Relaxed crystal structures

Sc13Zr2N16 (I4/mmm), relaxed in r2SCAN:
{"group": "I4/mmm", "cell": {"a": 9.028, "c": 9.002}, "sites": [["Sc", "2b", 0, 0, 0.5], ["Zr", "4c", 0, 0.5, 0], ["Sc", "8h", 0.2464, 0.2464, 0], ["Sc", "16n", 0, 0.2435, 0.2468], ["N", "8i", 0.2644, 0, 0], ["N", "4e", 0, 0, 0.2649], ["N", "8f", 0.25, 0.25, 0.25], ["N", "8j", 0.2479, 0.5, 0], ["N", "4d", 0, 0.5, 0.25]]}

Sc12Zr3N16 (Im-3m), relaxed in r2SCAN:
{"group": "Im-3m", "cell": {"a": 9.034}, "sites": [["Sc", "24h", 0, 0.2445, 0.2445], ["Zr", "6b", 0, 0.5, 0.5], ["N", "8c", 0.25, 0.25, 0.25], ["N", "12d", 0.25, 0, 0.5], ["N", "12e", 0.2646, 0, 0]]}

ScZr23N32 (Pm), relaxed in r2SCAN:
{"group": "Pm", "cell": {"a": 9.769, "b": 6.563, "c": 10.826, "beta": 90.16}, "sites": [["Sc", "1a", 0.226, 0, 0.8555], ["Zr", "1a", 0.7347, 0, 0.6505], ["Zr", "1a", 0.0687, 0, 0.1231], ["Zr", "1a", 0.5695, 0, 0.3768], ["Zr", "1a", 0.1088, 0, 0.5966], ["Zr", "1a", 0.6036, 0, 0.9062], ["Zr", "1b", 0.2312, 0.5, 0.8515], ["Zr", "1b", 0.7321, 0.5, 0.6472], ["Zr", "1b", 0.0691, 0.5, 0.1235], ["Zr", "1b", 0.5686, 0.5, 0.376], ["Zr", "1b", 0.1081, 0.5, 0.5937], ["Zr", "1b", 0.6074, 0.5, 0.9064], ["Zr", "2c", 0.7682, 0.2499, 0.1476], ["Zr", "2c", 0.2683, 0.25, 0.3522], ["Zr", "2c", 0.9323, 0.2499, 0.8754], ["Zr", "2c", 0.4294, 0.2493, 0.626], ["Zr", "2c", 0.8935, 0.2498, 0.4065], ["Zr", "2c", 0.3919, 0.2486, 0.0922], ["N", "1a", -0.0015, 0, 0.771], ["N", "1a", 0.5096, 0, 0.7233], ["N", "1a", 0.2625, 0, 0.2147], ["N", "1a", 0.7624, 0, 0.2854], ["N", "1a", 0.3574, 0, 0.4816], ["N", "1a", 0.8566, 0, 0.0193], ["N", "1a", 0.3951, 0, 0.9715], ["N", "1a", 0.8974, 0, 0.5267], ["N", "1b", 0.0028, 0.5, 0.773], ["N", "1b", 0.5042, 0.5, 0.727], ["N", "1b", 0.2621, 0.5, 0.2153], ["N", "1b", 0.7625, 0.5, 0.285], ["N", "1b", 0.3573, 0.5, 0.4808], ["N", "1b", 0.8549, 0.5, 0.0189], ["N", "1b", 0.3963, 0.5, 0.9725], ["N", "1b", 0.8975, 0.5, 0.5274], ["N", "2c", 0.9941, 0.2492, 0.226], ["N", "2c", 0.4948, 0.2493, 0.2741], ["N", "2c", 0.7363, 0.2517, 0.7862], ["N", "2c", 0.2357, 0.2522, 0.7131], ["N", "2c", 0.6444, 0.2514, 0.5186], ["N", "2c", 0.1396, 0.2532, 0.9825], ["N", "2c", 0.6023, 0.2498, 0.0276], ["N", "2c", 0.1037, 0.2493, 0.4722]]}
